Relaxed crystal structures

FeSeBr7 (Pc), relaxed in r2SCAN+rVV10:
{"group": "Pc", "cell": {"a": 6.499, "b": 6.438, "c": 14.565, "beta": 100.32}, "sites": [["Fe", "2a", 0, 0.005, 0], ["Se", "2a", 0.2769, 0.4237, 0.1633], ["Br", "2a", 0.1235, 0.3702, 0.765], ["Br", "2a", 0.3399, 0.1267, 1.0013], ["Br", "2a", 0.4716, 0.1945, 0.2713], ["Br", "2a", 0.549, 0.3628, 0.6336], ["Br", "2a", 0.7788, 0.1479, 0.871], ["Br", "2a", 0.9033, 0.1256, 0.1389], ["Br", "2a", 0.9786, 0.3566, 0.4923]]}

CsFeSe2 (Immm), relaxed in r2SCAN+rVV10:
{"group": "Immm", "cell": {"a": 7.357, "b": 12.008, "c": 5.678}, "sites": [["Cs", "4g", 0, 0.3315, 0], ["Fe", "4i", 0, 0, 0.2486], ["Se", "4e", 0.2558, 0, 0], ["Se", "4h", 0, 0.1567, 0.5]]}
